Relaxed structures: P42/mnm SnO2(110) on Pm-3m CsPbF3(110)

3 cells of SnO2(110) on 2 of CsPbF3(110), with [1-10] along [1-10]; the film is strained by +1.0% and −0.1% in the plane and +0.2% along its normal. The learned potential PET-MAD placed the film on the substrate, for up to three pairs of terminations. DFT then relaxed up to 6 Å on each side of the interface, with the rest of the substrate held and the rest of the film rigid, and the same atoms of each slab alone.

The interface (12 Cs, 36 F, 72 O, 12 Pb and 36 Sn atoms), relaxed in r2SCAN+rVV10:
168
Lattice="0 6.7903 0 -9.603 0 0 0 0 53.76" pbc="T T F"
F -7.203 2.374 7.274
F -2.401 2.374 7.274
Pb -7.207 0.246 7.997
Pb -2.405 0.246 7.997
Cs -4.803 3.562 8.291
Cs -0.001 3.562 8.291
F -9.601 0.367 8.383
F -4.8 0.367 8.383
F -7.217 5.195 9.706
F -2.416 5.195 9.706
F -7.204 1.35 9.918
F -2.403 1.35 9.918
Cs -9.599 0.016 11.439
Cs -4.798 0.016 11.439
Pb -7.195 3.43 11.389
Pb -2.393 3.43 11.389
F -9.585 3.486 11.595
F -4.784 3.486 11.595
F -7.202 1.698 13.076
F -2.401 1.698 13.076
F -7.202 5.093 13.076
F -2.401 5.093 13.076
Pb -7.202 0 14.774
F -4.801 0 14.774
Pb -2.401 0 14.774
F 0 0 14.774
Cs -4.801 3.395 14.774
Cs 0 3.395 14.774
F -7.202 1.698 16.471
F -2.401 1.698 16.471
F -7.202 5.093 16.471
F -2.401 5.093 16.471
Cs -4.801 0 18.169
Cs 0 0 18.169
Pb -7.202 3.395 18.169
F -4.801 3.395 18.169
Pb -2.401 3.395 18.169
F 0 3.395 18.169
F -7.202 1.698 19.866
F -2.401 1.698 19.866
F -7.202 5.093 19.866
F -2.401 5.093 19.866
F -4.765 0.08 21.26
F -9.563 6.687 21.334
Cs -9.586 3.421 21.544
Cs -4.798 3.428 21.489
Pb -7.18 6.776 21.531
Pb -2.393 6.779 21.521
F -7.011 4.95 23.177
F -2.667 4.988 23.191
F -7.394 1.728 23.31
F -2.257 1.76 23.268
F -4.836 3.249 24.45
F -0.041 3.963 24.457
Cs -4.793 0.227 24.598
Cs -0.035 0.077 24.655
Pb -2.435 3.425 24.935
Pb -7.188 3.41 24.955
F -6.45 5.424 26.299
F -3.066 5.455 26.296
O -9.556 1.918 26.982
O -6.376 1.935 26.976
O -3.14 1.929 26.975
Sn -7.973 1.926 28.242
Sn -1.54 1.931 28.238
Sn -4.757 1.967 28.224
O -7.983 4.048 28.197
O -1.532 4.051 28.189
O -4.753 4.06 28.25
Sn -6.355 5.359 28.312
Sn -3.156 5.367 28.311
O -8.011 6.613 28.268
O -1.497 6.617 28.268
O -4.758 6.659 28.281
Sn -9.558 5.303 28.486
O -9.559 1.975 29.623
O -6.368 1.954 29.6
O -3.143 1.952 29.599
O -9.557 5.306 30.449
O -6.373 5.328 30.364
O -3.137 5.332 30.363
O -7.96 0.614 31.678
O -4.757 0.614 31.672
O -1.554 0.615 31.679
Sn -9.559 1.945 31.666
Sn -6.359 1.94 31.651
Sn -3.155 1.94 31.65
O -7.954 3.265 31.693
O -4.757 3.265 31.674
O -1.56 3.265 31.692
Sn -7.942 5.334 31.721
Sn -4.755 5.334 31.664
Sn -1.568 5.335 31.721
O -9.556 5.336 32.98
O -6.355 5.336 32.98
O -3.154 5.336 32.98
O -9.556 1.941 33.733
O -6.355 1.941 33.733
O -3.154 1.941 33.733
Sn -7.956 1.941 35.04
Sn -4.755 1.941 35.04
Sn -1.554 1.941 35.04
O -7.956 4.017 35.04
O -4.755 4.017 35.04
O -1.554 4.017 35.04
Sn -9.556 5.336 35.04
Sn -6.355 5.336 35.04
Sn -3.154 5.336 35.04
O -7.956 6.655 35.04
O -4.755 6.655 35.04
O -1.554 6.655 35.04
O -9.556 1.941 36.347
O -6.355 1.941 36.347
O -3.154 1.941 36.347
O -9.556 5.336 37.099
O -6.355 5.336 37.099
O -3.154 5.336 37.099
O -7.956 0.622 38.406
O -4.755 0.622 38.406
O -1.554 0.622 38.406
Sn -9.556 1.941 38.406
Sn -6.355 1.941 38.406
Sn -3.154 1.941 38.406
O -7.956 3.26 38.406
O -4.755 3.26 38.406
O -1.554 3.26 38.406
Sn -7.956 5.336 38.406
Sn -4.755 5.336 38.406
Sn -1.554 5.336 38.406
O -9.556 5.336 39.713
O -6.355 5.336 39.713
O -3.154 5.336 39.713
O -9.556 1.941 40.466
O -6.355 1.941 40.466
O -3.154 1.941 40.466
Sn -7.956 1.939 41.722
Sn -4.755 1.939 41.722
Sn -1.554 1.939 41.722
O -7.954 4.005 41.761
O -4.753 4.005 41.761
O -1.552 4.005 41.761
Sn -9.555 5.334 41.808
Sn -6.354 5.334 41.808
Sn -3.153 5.334 41.808
O -7.954 6.664 41.761
O -4.753 6.664 41.761
O -1.552 6.664 41.761
O -9.556 1.94 43.041
O -6.355 1.94 43.041
O -3.154 1.94 43.041
O -9.555 5.333 43.857
O -6.354 5.333 43.857
O -3.153 5.333 43.857
Sn -9.558 1.937 45.037
Sn -6.357 1.937 45.037
Sn -3.156 1.937 45.037
O -7.956 0.68 45.292
O -4.755 0.68 45.292
O -1.554 0.68 45.292
O -7.957 3.192 45.294
O -4.756 3.192 45.294
O -1.555 3.192 45.294
Sn -7.957 5.332 45.3
Sn -4.756 5.332 45.3
Sn -1.555 5.332 45.3
O -9.558 5.336 46.467
O -6.357 5.336 46.467
O -3.156 5.336 46.467

The strained slab of P42/mnm SnO2(110) alone (72 O and 36 Sn atoms), relaxed in r2SCAN+rVV10:
108
Lattice="0 6.7903 0 -9.603 0 0 0 0 33.6" pbc="T T F"
O -9.552 1.941 7.058
O -6.351 1.942 7.058
O -3.15 1.942 7.058
Sn -7.952 1.941 8.223
Sn -4.751 1.941 8.223
Sn -1.55 1.941 8.224
O -7.951 4.079 8.245
O -4.75 4.079 8.245
O -1.55 4.079 8.245
O -7.952 6.594 8.244
O -4.751 6.594 8.244
O -1.549 6.594 8.244
Sn -9.552 5.336 8.49
Sn -6.351 5.336 8.489
Sn -3.15 5.336 8.489
O -9.552 1.941 9.672
O -6.35 1.941 9.672
O -3.15 1.942 9.672
O -9.552 5.338 10.478
O -6.351 5.338 10.478
O -3.15 5.338 10.478
Sn -9.552 1.942 11.711
Sn -6.351 1.942 11.711
Sn -3.15 1.942 11.711
O -7.951 0.61 11.762
O -4.75 0.611 11.762
O -1.549 0.61 11.763
O -7.951 3.275 11.762
O -4.75 3.275 11.762
O -1.55 3.275 11.762
Sn -7.951 5.338 11.8
Sn -4.75 5.338 11.8
Sn -1.549 5.338 11.8
O -9.551 5.339 13.057
O -6.35 5.339 13.057
O -3.149 5.339 13.057
O -9.551 1.944 13.809
O -6.35 1.944 13.809
O -3.149 1.944 13.809
Sn -7.951 1.944 15.116
Sn -4.75 1.944 15.116
Sn -1.549 1.944 15.116
O -7.951 4.02 15.116
O -4.75 4.02 15.116
O -1.549 4.02 15.116
Sn -9.551 5.339 15.116
Sn -6.35 5.339 15.116
Sn -3.149 5.339 15.116
O -7.951 6.658 15.116
O -4.75 6.658 15.116
O -1.549 6.658 15.116
O -9.551 1.944 16.423
O -6.35 1.944 16.423
O -3.149 1.944 16.423
O -9.551 5.339 17.176
O -6.35 5.339 17.176
O -3.149 5.339 17.176
O -7.951 0.625 18.483
O -4.75 0.625 18.483
O -1.549 0.625 18.483
Sn -9.551 1.944 18.483
Sn -6.35 1.944 18.483
Sn -3.149 1.944 18.483
O -7.951 3.263 18.483
O -4.75 3.263 18.483
O -1.549 3.263 18.483
Sn -7.951 5.339 18.483
Sn -4.75 5.339 18.483
Sn -1.549 5.339 18.483
O -9.551 5.339 19.79
O -6.35 5.339 19.79
O -3.149 5.339 19.79
O -9.551 1.944 20.542
O -6.35 1.944 20.542
O -3.149 1.944 20.542
Sn -7.951 1.942 21.799
Sn -4.75 1.942 21.799
Sn -1.549 1.942 21.799
O -7.949 4.008 21.838
O -4.748 4.008 21.838
O -1.547 4.008 21.838
O -7.949 6.667 21.837
O -4.748 6.667 21.837
O -1.547 6.667 21.837
Sn -9.55 5.337 21.885
Sn -6.349 5.337 21.885
Sn -3.148 5.337 21.885
O -9.551 1.943 23.117
O -6.35 1.943 23.117
O -3.149 1.943 23.117
O -9.55 5.336 23.934
O -6.349 5.336 23.934
O -3.148 5.336 23.934
Sn -9.553 1.94 25.113
Sn -6.352 1.94 25.113
Sn -3.151 1.94 25.113
O -7.951 0.683 25.369
O -4.75 0.683 25.369
O -1.549 0.683 25.369
O -7.952 3.195 25.371
O -4.751 3.195 25.371
O -1.55 3.195 25.371
Sn -7.952 5.335 25.376
Sn -4.751 5.335 25.376
Sn -1.55 5.335 25.376
O -9.553 5.339 26.544
O -6.352 5.339 26.544
O -3.151 5.339 26.544
